Relaxed structures from a DFT study of the step O-H* + SiCl4 → O-SiCl3* + HCl on amorphous SiO2 with 4.1 OH per nm²

They can include metastable forms, forms that only their symmetry keeps from distorting, and reference structures, such as a clean host or a free molecule. Many lattices were held, and may come from another functional. Learned potentials proposed many of the starting structures, and made any amorphous part.

A slab (3 Cl, 11 H, 60 O and 30 Si atoms), relaxed in r2SCAN+rVV10 with the first 34 atoms held:
104
Lattice="12.0481 0 0 -0.1842 12.0409 0 0 0 22" pbc="T T F"
H 6.495 8.504 4.75
H 5.891 4.253 4.939
H 1.397 2.37 4.971
H 11.44 11.547 4.986
O 0.269 11.591 5.368
O 0.771 2.226 5.683
O 8.161 3.645 5.842
H 10.633 4.226 5.962
Si 6.606 3.958 6.186
Si 6.571 8.685 6.199
Si 0.771 0.764 6.404
O 7.192 10.182 6.494
H 2.94 4.14 6.634
Si 9.444 3.98 6.777
O 7.549 7.546 6.842
O 5.076 8.57 6.836
O 5.941 2.668 6.897
O 2.237 0.405 6.96
O 6.488 5.182 7.231
O 9.145 0.083 7.454
O 11.695 0.874 7.534
O 9.067 5.368 7.56
O 3.884 10.753 7.625
O 9.703 2.679 7.701
Si 7.654 6.183 7.718
Si 7.948 10.878 7.75
Si 3.326 0.06 8.097
Si 10.2 1.178 8.051
Si 4.285 9.267 8.062
O 8.806 9.659 8.397
O 2.968 8.441 8.585
O 6.863 11.426 8.851
O 5.329 9.28 9.312
O 2.308 11.819 9.435
Si 3.015 4.296 8.078
O 3.007 5.892 8.211
O 4.472 1.164 8.411
Si 5.366 2.516 8.421
O 4.384 3.749 8.74
O 1.804 3.59 8.899
O 7.321 6.42 9.286
Si 2.851 7.021 9.324
O 6.529 2.623 9.562
O 10.356 1.096 9.652
O 1.406 6.792 10.032
Si 9.199 9.472 9.964
O 10.689 9.993 10.241
O 11.732 3.284 10.308
O 4.135 7.029 10.33
Si 1.302 3.312 10.417
O 9.044 3.185 10.518
O 9.005 7.959 10.464
Si 7.11 11.491 10.455
Si 10.452 2.369 10.658
Si 7.656 7.083 10.717
Si 4.961 8.403 10.662
O 7.972 0.862 10.786
Si 7.612 2.436 10.76
Si 2.014 0.282 10.892
O 8.185 10.363 10.855
O 1.953 1.916 10.963
O 0.335 11.788 11.132
O 6.409 8.002 11.241
O 1.707 4.574 11.389
Si 1.185 6.121 11.498
O 5.866 11.326 11.475
O 3.966 9.262 11.597
Si 11.435 10.564 11.554
O 7.941 6.048 11.918
O 2.765 11.628 12.023
O 11.723 6.129 12.107
O 0.24 9.308 12.104
O 10.718 1.824 12.151
O 7.144 2.763 12.274
O 1.974 7.168 12.471
O 10.367 11.209 12.622
Si 3.372 10.279 12.709
Si 1.179 8.45 13.121
Si 5.954 11.282 13.13
Si 10.287 0.679 13.197
H 8.017 10.411 13.256
Si 8.24 6.462 13.478
O 9.706 7.19 13.496
O 8.751 0.935 13.573
Si 7.387 1.858 13.631
Si 11.196 6.605 13.594
O 2.286 9.498 13.635
O 7.132 10.263 13.61
O 6.23 0.735 13.697
O 4.574 10.682 13.69
H 7.033 8.341 13.891
O 7.111 7.4 14.114
Cl 1.31 2.895 14.242
O 0.152 7.761 14.173
O 8.358 5.109 14.376
O 11.206 0.839 14.519
O 11.106 5.328 14.603
H 11.837 4.701 14.664
H 9.265 4.949 14.693
H 7.553 3.708 14.822
O 7.324 2.763 14.939
Si 0.362 1.465 15.36
Cl 1.701 0.032 15.81
Cl 11.69 2.342 17.025

A slab (3 Cl, 11 H, 60 O and 30 Si atoms), relaxed in rev-vdW-DF2 with the first 34 atoms held:
104
Lattice="12.0481 0 0 -0.1842 12.0409 0 0 0 22" pbc="T T F"
H 6.495 8.504 4.75
H 5.891 4.253 4.939
H 1.397 2.37 4.971
H 11.44 11.547 4.986
O 0.269 11.591 5.368
O 0.771 2.226 5.683
O 8.161 3.645 5.842
H 10.633 4.226 5.962
Si 6.606 3.958 6.186
Si 6.571 8.685 6.199
Si 0.771 0.764 6.404
O 7.192 10.182 6.494
H 2.94 4.14 6.634
Si 9.444 3.98 6.777
O 7.549 7.546 6.842
O 5.076 8.57 6.836
O 5.941 2.668 6.897
O 2.237 0.405 6.96
O 6.488 5.182 7.231
O 9.145 0.083 7.454
O 11.695 0.874 7.534
O 9.067 5.368 7.56
O 3.884 10.753 7.625
O 9.703 2.679 7.701
Si 7.654 6.183 7.718
Si 7.948 10.878 7.75
Si 3.326 0.06 8.097
Si 10.2 1.178 8.051
Si 4.285 9.267 8.062
O 8.806 9.659 8.397
O 2.968 8.441 8.585
O 6.863 11.426 8.851
O 5.329 9.28 9.312
O 2.308 11.819 9.435
Si 3.001 4.293 8.081
O 2.947 5.899 8.198
O 4.476 1.168 8.432
Si 5.368 2.531 8.437
O 4.388 3.78 8.763
O 1.792 3.558 8.899
O 7.313 6.403 9.302
Si 2.83 7.021 9.34
O 6.534 2.641 9.586
O 10.356 1.095 9.668
Si 9.214 9.46 9.971
O 1.38 6.818 10.073
O 10.713 9.993 10.245
O 11.733 3.304 10.337
O 4.139 6.999 10.334
Si 1.314 3.31 10.442
O 9.035 7.932 10.475
Si 7.11 11.486 10.471
O 9.042 3.21 10.56
Si 10.453 2.372 10.689
Si 7.667 7.064 10.741
Si 4.961 8.39 10.672
O 7.976 0.864 10.829
Si 7.604 2.448 10.806
Si 2.037 0.277 10.917
O 8.192 10.349 10.876
O 1.983 1.919 11.005
O 0.347 11.79 11.18
O 6.419 8.003 11.265
O 1.735 4.577 11.418
Si 1.181 6.123 11.546
O 5.862 11.31 11.505
O 3.947 9.237 11.616
Si 11.437 10.557 11.59
O 7.941 6.029 11.962
O 0.229 9.283 12.15
O 2.804 11.633 12.056
O 10.736 1.831 12.194
O 11.709 6.116 12.165
O 7.12 2.78 12.326
O 1.986 7.156 12.54
O 10.348 11.198 12.661
Si 3.387 10.264 12.751
Si 1.178 8.444 13.19
Si 5.98 11.262 13.172
Si 10.294 0.683 13.251
H 8.069 10.392 13.266
Si 8.216 6.463 13.538
O 8.756 0.96 13.648
O 9.689 7.21 13.565
O 7.183 10.25 13.65
Si 7.369 1.873 13.697
Si 11.183 6.599 13.664
O 2.284 9.51 13.702
O 4.605 10.629 13.745
O 6.218 0.725 13.753
H 7.022 8.361 13.952
O 7.063 7.402 14.162
Cl 1.331 2.924 14.345
O 0.15 7.755 14.261
O 8.342 5.108 14.455
O 11.237 0.815 14.576
H 11.813 4.663 14.715
O 11.079 5.309 14.678
H 9.267 4.949 14.758
H 7.527 3.73 14.904
O 7.27 2.778 15.017
Si 0.378 1.462 15.447
Cl 1.74 0.036 15.914
Cl 11.659 2.324 17.117

A slab (3 Cl, 11 H, 60 O and 30 Si atoms), relaxed in PBEsol with the first 34 atoms held:
104
Lattice="12.0481 0 0 -0.1842 12.0409 0 0 0 22" pbc="T T F"
H 6.495 8.504 4.75
H 5.891 4.253 4.939
H 1.397 2.37 4.971
H 11.44 11.547 4.986
O 0.269 11.591 5.368
O 0.771 2.226 5.683
O 8.161 3.645 5.842
H 10.633 4.226 5.962
Si 6.606 3.958 6.186
Si 6.571 8.685 6.199
Si 0.771 0.764 6.404
O 7.192 10.182 6.494
H 2.94 4.14 6.634
Si 9.444 3.98 6.777
O 7.549 7.546 6.842
O 5.076 8.57 6.836
O 5.941 2.668 6.897
O 2.237 0.405 6.96
O 6.488 5.182 7.231
O 9.145 0.083 7.454
O 11.695 0.874 7.534
O 9.067 5.368 7.56
O 3.884 10.753 7.625
O 9.703 2.679 7.701
Si 7.654 6.183 7.718
Si 7.948 10.878 7.75
Si 3.326 0.06 8.097
Si 10.2 1.178 8.051
Si 4.285 9.267 8.062
O 8.806 9.659 8.397
O 2.968 8.441 8.585
O 6.863 11.426 8.851
O 5.329 9.28 9.312
O 2.308 11.819 9.435
Si 3.01 4.293 8.092
O 2.97 5.899 8.204
O 4.474 1.168 8.414
Si 5.369 2.525 8.43
O 4.396 3.772 8.764
O 1.803 3.575 8.921
O 7.321 6.401 9.299
Si 2.839 7.021 9.342
O 6.536 2.615 9.574
O 10.367 1.091 9.662
Si 9.203 9.461 9.971
O 1.393 6.801 10.072
O 11.733 3.301 10.337
O 4.136 7.008 10.342
O 10.701 9.985 10.253
O 9.048 3.194 10.55
Si 1.31 3.312 10.452
O 9.027 7.935 10.464
Si 7.112 11.483 10.467
Si 10.459 2.363 10.683
Si 7.664 7.072 10.734
Si 4.96 8.395 10.667
O 8 0.85 10.809
Si 7.616 2.427 10.784
Si 2.027 0.276 10.91
O 8.179 10.339 10.881
O 1.964 1.914 11.008
O 0.344 11.775 11.159
O 6.414 8 11.254
O 1.726 4.57 11.436
O 5.864 11.336 11.501
Si 1.196 6.121 11.551
O 3.966 9.248 11.621
Si 11.434 10.553 11.586
O 7.944 6.05 11.961
O 2.795 11.633 12.043
O 10.747 1.822 12.184
O 11.731 6.119 12.176
O 0.226 9.285 12.15
O 7.116 2.762 12.292
O 2.002 7.166 12.527
Si 3.389 10.276 12.741
O 10.352 11.198 12.653
Si 10.299 0.678 13.237
Si 1.187 8.448 13.174
H 8.031 10.379 13.187
Si 5.974 11.283 13.164
Si 8.236 6.502 13.525
O 9.711 7.238 13.533
O 8.765 0.967 13.631
O 7.167 10.255 13.627
Si 7.383 1.883 13.672
Si 11.196 6.62 13.66
O 2.29 9.516 13.686
O 4.594 10.669 13.738
O 6.236 0.735 13.765
H 7.061 8.421 13.927
O 7.105 7.46 14.147
O 0.174 7.76 14.257
O 8.364 5.154 14.451
O 11.256 0.786 14.553
H 9.305 5.02 14.741
O 11.042 5.356 14.691
H 7.597 3.781 14.811
H 11.768 4.714 14.839
O 7.307 2.833 14.955
Cl 1.139 3.003 15.11
Si 11.861 1.591 15.806
Cl 10.409 2.54 16.844
Cl 0.825 0.313 16.991
